Relaxed surfaces of Sn5O6 (P21/c)

Miller indices refer to the conventional cell with roughly a = 13.3 Å, b = 5.2 Å, c = 5.5 Å, beta = 93.8°. A slab's termination, or an adsorbate's site, needn't be the most stable one. Unless it was free, the lattice is the bulk crystal's, which may come from another functional.

A (100) slab (12 O and 10 Sn atoms), relaxed in r2SCAN with the first 6 atoms held:
22
Lattice="5.1942 0 0 0 5.4785 0 0 0 24.904" pbc="T T F"
Sn 0.031 0.622 12.558
Sn 2.566 3.362 12.558
O 1.744 1.56 13.284
O 0.853 4.299 13.284
O 4.231 0.36 14.409
O 3.56 3.099 14.409
Sn 5.159 0.732 7.105
Sn 2.632 3.471 7.105
O 1.298 2.1 8.205
O 1.299 4.84 8.205
O 3.896 2.102 8.343
O 3.895 4.841 8.343
Sn 2.557 0.73 9.441
Sn 0.04 3.47 9.441
Sn 2.597 1.442 15.16
Sn 0 4.181 15.16
O 0.958 2.52 15.904
O 1.639 5.259 15.904
O 3.433 1.333 17.044
O 4.358 4.072 17.044
Sn 5.172 2.249 17.754
Sn 2.619 4.989 17.754

A (401) slab (48 O and 40 Sn atoms), relaxed in r2SCAN with the first 44 atoms held:
88
Lattice="5.1942 0 0 0 26.9578 0 0 0 27.1449" pbc="T T F"
Sn 5.134 11.878 11.177
O 1.744 0.04 11.32
O 0.963 21.776 11.288
O 1.299 10.167 11.383
Sn 2.628 18.25 11.355
Sn 0 23.584 11.483
Sn 2.566 1.961 11.61
O 3.895 10.043 11.582
O 3.45 20.171 11.645
O 4.231 25.393 11.677
Sn 0.06 8.332 11.788
Sn 2.657 14.237 12.57
O 0.853 2.398 12.713
Sn 5.163 20.608 12.748
O 1.634 24.134 12.681
O 1.298 12.526 12.776
Sn 2.597 25.943 12.876
Sn 0.031 4.319 13.004
O 3.897 12.402 12.976
O 4.341 22.529 13.039
O 3.56 0.793 13.071
Sn 2.537 10.691 13.181
Sn 5.134 16.595 13.964
O 1.744 4.757 14.106
Sn 2.628 22.967 14.141
O 0.963 26.493 14.074
O 1.299 14.884 14.169
Sn 0 1.343 14.269
Sn 2.566 6.678 14.397
O 3.895 14.76 14.369
O 3.45 24.888 14.432
O 4.231 3.152 14.464
Sn 0.06 13.049 14.575
Sn 2.657 18.954 15.357
O 1.634 1.893 15.467
O 0.853 7.115 15.5
Sn 5.163 25.325 15.534
O 1.298 17.242 15.563
Sn 2.597 3.702 15.662
O 4.341 0.288 15.825
Sn 0.031 9.036 15.79
O 3.897 17.119 15.762
O 3.56 5.51 15.857
Sn 2.537 15.407 15.968
O 0.723 19.846 7.031
Sn 5.173 21.701 7.313
O 0.615 16.986 8.147
Sn 0.035 7.116 8.441
O 1.68 22.229 8.532
Sn 0.14 18.892 8.629
O 1.549 5.532 8.708
O 4.135 20.554 8.848
Sn 2.539 24.13 8.776
Sn 4.405 15.914 9.01
Sn 0.401 3.911 9.08
O 4.229 5.35 9.269
Sn 2.648 9.541 9.764
O 4.009 17.756 9.854
O 0.849 24.637 9.929
O 1.289 7.86 10.04
O 1.56 19.381 9.975
Sn 2.592 21.212 10.057
O 3.875 7.786 10.184
Sn 0.021 26.54 10.21
O 3.557 23.016 10.273
Sn 2.638 6.036 10.494
Sn 0.041 21.25 16.651
Sn 2.618 0.746 16.935
O 0.96 4.27 16.872
O 1.278 19.499 16.961
Sn 5.189 6.074 17.088
O 3.886 19.426 17.104
O 3.447 2.649 17.216
O 4.157 7.904 17.17
O 1.412 9.53 17.29
Sn 0.051 17.745 17.381
O 1.632 21.936 17.876
Sn 1.808 11.372 18.135
Sn 2.998 23.375 18.065
O 1.538 6.732 18.297
Sn 5.136 3.156 18.369
O 4.146 21.754 18.437
Sn 2.737 8.394 18.516
O 4.277 5.057 18.612
Sn 2.632 20.17 18.703
O 3.212 10.3 18.998
Sn 2.576 5.585 19.832
O 3.32 7.44 20.114

A (210) slab (36 O and 30 Sn atoms), relaxed in r2SCAN with the first 29 atoms held:
66
Lattice="5.4785 0 0 -1.2964 17.2026 0 0 0 27.9904" pbc="T T F"
Sn 3.362 4.168 11.496
O 4.065 9.803 11.476
Sn 3.459 0.083 11.774
O 0.797 15.517 11.986
O 3.536 15.515 11.988
O 2.526 7.81 12.244
Sn 2.166 13.86 12.438
Sn 2.263 9.886 12.57
O -0.213 7.405 12.78
Sn 1.443 6.224 13.093
O 3.099 5.043 13.406
Sn 0.622 2.562 13.616
Sn -0.577 15.79 13.748
O 0.36 4.638 13.941
O 0.792 14.134 14.2
O 3.531 14.135 14.198
Sn -0.573 12.365 14.411
O 4.299 2.645 14.71
Sn -0.476 8.28 14.69
O 1.326 7.205 14.906
Sn 4.182 4.656 15.163
O 1.56 2.107 15.42
Sn 3.362 1.031 15.636
O 4.065 6.666 15.616
Sn 2.163 14.149 15.915
O 0.797 12.38 16.126
O 3.536 12.379 16.128
O 2.526 4.674 16.385
Sn 2.166 10.724 16.578
Sn 4.052 8.832 7.463
O 2.299 9.825 7.46
O -0.358 10.184 8.726
Sn 1.438 9.258 9.113
O 3.118 8.085 9.303
Sn 0.631 5.629 9.461
O 0.396 7.68 9.853
Sn 0.691 1.801 10.095
O 2.007 0.291 10.248
O 4.872 0.272 10.213
Sn -0.577 15.687 10.221
Sn -0.54 11.388 10.439
O 4.319 5.739 10.588
O 1.364 10.422 10.753
Sn 4.176 7.762 11.037
O 1.561 5.222 11.289
Sn 2.28 6.763 16.693
O -0.235 4.316 16.929
Sn 1.419 3.13 17.203
O 3.125 2 17.496
Sn -0.577 12.57 17.939
O 0.365 1.583 18.04
O 0.796 10.925 18.344
O 3.546 10.887 18.307
Sn -0.481 9.113 18.469
Sn 5.022 5.214 18.826
O 1.352 4.168 19.015
Sn 4.165 1.733 19.212
Sn 1.294 0.015 19.259
O 4.116 3.644 19.89
O 1.016 8.882 19.964
O 3.635 8.932 20.082
Sn 2.246 10.695 20.079
O 5.026 0.308 20.223
O 2.369 1.619 20.201
Sn 2.347 7.394 20.195
Sn 2.172 3.587 20.865

A (211) slab (48 O and 40 Sn atoms), relaxed in r2SCAN with the first 36 atoms held:
88
Lattice="7.5494 0 0 -1.3426 16.0962 0 0 0 26.7955" pbc="T T F"
O 6.509 6.235 11.405
Sn 4.65 5.302 11.534
Sn 2.87 1.615 11.636
Sn 6.728 1.661 11.561
Sn 0.832 5.278 11.573
O 1.325 7.328 11.774
Sn -0.539 8.199 11.792
Sn 3.236 8.199 11.792
O 5.146 9.071 11.811
Sn 3.601 14.784 11.949
Sn 5.639 11.12 12.012
Sn -0.257 14.738 12.023
Sn 1.822 11.096 12.05
O -0.037 10.164 12.179
O 1.672 15.652 12.536
O 5.443 15.854 12.656
O 3.775 6.596 12.964
O 2.564 9.516 13.234
O 0.334 4.908 13.562
O 6.672 7.828 13.831
O 3.661 14.666 14.14
O -0.117 14.868 14.26
O 2.935 4.26 14.616
Sn 1.076 3.328 14.745
Sn 4.808 3.304 14.784
Sn 5.503 15.737 14.847
Sn 1.812 15.782 14.772
O 5.301 5.353 14.985
Sn -0.338 6.225 15.003
Sn 3.437 6.225 15.003
O 1.572 7.096 15.022
Sn 2.066 9.146 15.223
Sn 0.027 12.809 15.16
Sn 3.719 12.764 15.234
Sn 5.798 9.122 15.261
O 3.939 8.19 15.39
O -0.462 8.736 7.107
Sn 0.726 12.479 7.224
O 6.314 11.841 7.418
O 1.037 2.581 7.784
O 4.794 2.575 7.829
O 2.313 8.233 8.098
Sn 4.171 7.208 8.248
Sn 0.419 7.281 8.172
O 3.36 11.942 8.196
Sn 2.897 3.525 8.331
Sn 6.695 3.448 8.393
O 4.623 9.253 8.449
Sn 6.524 10.019 8.511
O 0.934 10.894 8.479
Sn 1.086 0.63 8.704
Sn 2.804 10.113 8.674
Sn 5.046 12.94 8.743
Sn 4.757 0.654 8.754
O 6.73 1.521 9.344
O 2.894 1.726 9.466
O -0.333 8.536 9.768
O 5.802 11.349 9.958
O 3.871 6.89 10.33
O 2.63 9.805 10.641
O 1.072 0.555 10.958
O 4.84 0.734 11.024
O 5.607 13.69 15.772
O 1.826 13.869 15.838
O 0.268 4.619 16.154
O 6.576 7.534 16.466
O 4.646 3.075 16.838
O 3.231 5.888 17.027
O 0.004 12.698 17.33
O 3.717 12.903 17.452
Sn 5.69 13.77 18.042
Sn 5.401 1.484 18.052
Sn 0.093 4.311 18.121
Sn 1.812 13.794 18.091
O 1.964 3.53 18.316
Sn 3.924 4.405 18.285
O 5.824 5.171 18.347
Sn 3.753 10.976 18.403
Sn 6.276 7.216 18.547
Sn 0.001 10.899 18.465
O 7.087 2.482 18.6
Sn 2.479 7.143 18.624
O 0.584 6.191 18.698
O 1.861 11.843 19.012
O 5.653 11.849 18.966
O 4.133 2.583 19.377
Sn 2.172 1.945 19.572
O 3.36 5.688 19.689
